Relaxed structures from a DFT study of Fe on Si's site in SiC (P63mc); 4H polytype, on the hexagonal site of Si

They can include metastable forms, forms that only their symmetry keeps from distorting, and reference structures, such as a clean host or a free molecule. Many lattices were held, and may come from another functional. Learned potentials proposed many of the starting structures, and made any amorphous part.

A supercell with the defect (80 C, 1 Fe and 79 Si atoms, charge +2, net moment 2 μB), relaxed in HSE06:
160
Lattice="-6.1558 10.6622 0 7.6948 -2.6655 -10.0772 -12.3116 -5.3311 0" pbc="T T T"
Si -0.01 -5.328 -10.066
Si -1.54 -2.668 -10.076
Si 1.539 -2.654 -10.07
Si 4.621 -2.653 -10.072
Si -6.166 -0.012 -10.072
Si -3.078 -0.013 -10.066
Si 0.011 -0.008 -10.07
Si 3.082 0 -10.076
Si -7.708 2.661 -10.072
Si 1.553 2.661 -10.072
Si 0.01 5.335 -10.065
Si 3.078 5.329 -10.074
C -6.156 -5.331 -8.19
C -3.078 -5.331 -8.189
C -7.696 -2.664 -8.189
C -4.617 -2.666 -8.189
C -1.537 -2.665 -8.188
C 1.539 -2.664 -8.185
C 4.619 -2.664 -8.184
C -9.233 0 -8.186
C -6.156 -0.002 -8.184
C -3.078 -0.003 -8.182
C 0.001 -0.001 -8.186
C 3.079 0.001 -8.184
C -10.772 2.663 -8.189
C -7.696 2.666 -8.184
C -4.611 2.669 -8.197
C -1.545 2.668 -8.199
C 1.54 2.666 -8.187
C -6.158 5.332 -8.182
C -3.078 5.326 -8.197
C 0.002 5.331 -8.185
Si -4.618 -6.224 -7.574
Si -6.161 -3.553 -7.574
Si -3.075 -3.553 -7.572
Si 0 -3.551 -7.556
Si -7.698 -0.89 -7.558
Si -4.619 -0.892 -7.563
Si -1.536 -0.891 -7.556
Si 1.541 -0.887 -7.554
Si 4.618 -0.886 -7.563
Si -9.236 1.774 -7.558
Si -6.161 1.774 -7.56
Si -3.079 1.773 -7.561
Si 0.004 1.775 -7.561
Si 3.078 1.777 -7.558
Si -7.699 4.443 -7.563
Si -4.62 4.444 -7.56
Si -1.537 4.443 -7.561
Si 1.541 4.442 -7.555
Si -3.077 7.114 -7.559
Si 0.001 7.108 -7.557
C -7.694 -6.219 -5.654
C -9.235 -3.553 -5.661
C -6.162 -3.552 -5.67
C -3.075 -3.552 -5.669
C -10.775 -0.889 -5.661
C -7.697 -0.889 -5.661
C -4.618 -0.891 -5.655
C -1.539 -0.889 -5.661
C 1.541 -0.887 -5.66
C -12.312 1.776 -5.662
C -9.235 1.776 -5.661
C -6.155 1.778 -5.665
C -3.082 1.775 -5.666
C -0.004 1.778 -5.666
C -10.774 4.437 -5.671
C -7.697 4.444 -5.655
C -4.619 4.442 -5.665
C -1.543 4.44 -5.667
C -6.156 7.109 -5.66
C -3.077 7.107 -5.665
Si -6.145 -5.324 -5.085
Si -4.619 -2.678 -5.088
Si -9.246 5.337 -5.088
Si -7.703 -2.661 -5.046
Si -1.531 -2.661 -5.045
Si -9.237 -0.001 -5.041
Si -6.161 0 -5.046
Si -3.074 0 -5.043
Si 0.003 0.003 -5.042
Si 3.077 0.005 -5.041
Si -10.774 2.656 -5.046
Si -7.698 2.662 -5.046
Si -4.616 2.666 -5.041
Si -1.541 2.665 -5.042
Si 1.535 2.667 -5.042
Si -6.153 5.336 -5.042
Si -3.078 5.331 -5.042
Si -0.002 5.328 -5.042
Si -4.613 7.999 -5.04
Si -1.535 7.994 -5.042
C -10.776 -2.667 -3.151
C -4.619 -2.64 -3.154
C -12.317 -0.005 -3.151
C -6.15 0.001 -3.154
C -3.082 -0.006 -3.152
C 0.004 0.001 -3.151
C -13.849 2.671 -3.151
C -10.774 2.653 -3.15
C -7.691 2.668 -3.154
C -4.618 2.665 -3.151
C -1.544 2.661 -3.152
C -12.33 5.318 -3.155
C -9.213 5.314 -3.155
C -6.161 5.329 -3.151
C -3.082 5.333 -3.152
C -9.227 -5.333 -3.149
C -7.703 -2.662 -3.149
C -9.236 -0.002 -3.149
C -7.686 8 -3.15
C -4.611 7.998 -3.149
Si -10.774 -4.437 -2.516
Si -7.72 -4.414 -2.497
Si -12.316 -1.782 -2.52
Si -9.248 -1.773 -2.517
Si -6.198 -1.77 -2.494
Si -3.035 -1.765 -2.497
Si -13.849 0.883 -2.516
Si -10.777 0.871 -2.517
Si -7.706 0.882 -2.51
Si -4.613 0.892 -2.513
Si -1.531 0.89 -2.517
Si -12.299 3.515 -2.497
Si -9.249 3.51 -2.495
Si -15.386 3.555 -2.513
Si -6.151 3.554 -2.513
Si -3.077 3.554 -2.519
Fe -10.77 6.221 -2.529
Si -7.663 6.248 -2.497
Si -4.61 6.225 -2.515
Si -6.139 8.893 -2.517
C -10.774 -4.443 -0.623
C -12.311 -1.778 -0.625
C -9.234 -1.778 -0.622
C -6.163 -1.77 -0.616
C -13.85 0.886 -0.623
C -10.772 0.886 -0.623
C -7.695 0.887 -0.622
C -4.615 0.888 -0.621
C -1.536 0.889 -0.624
C -12.312 3.543 -0.617
C -9.23 3.542 -0.618
C -15.387 3.554 -0.619
C -6.154 3.553 -0.621
C -3.077 3.553 -0.624
C -13.859 6.222 -0.617
C -10.771 6.22 -0.621
C -7.683 6.221 -0.618
C -4.613 6.22 -0.623
C -9.225 8.892 -0.617
C -6.153 8.885 -0.623
Si -10.776 -2.667 -0.003
Si -12.314 -0.004 -0.003
Si -0.001 -0.001 -0.001
Si -1.539 2.666 -0.005
Si -12.351 5.307 -0.005
Si -9.195 5.308 -0.006
Si -3.078 5.328 -0.002
Si -10.772 8.041 -0.004
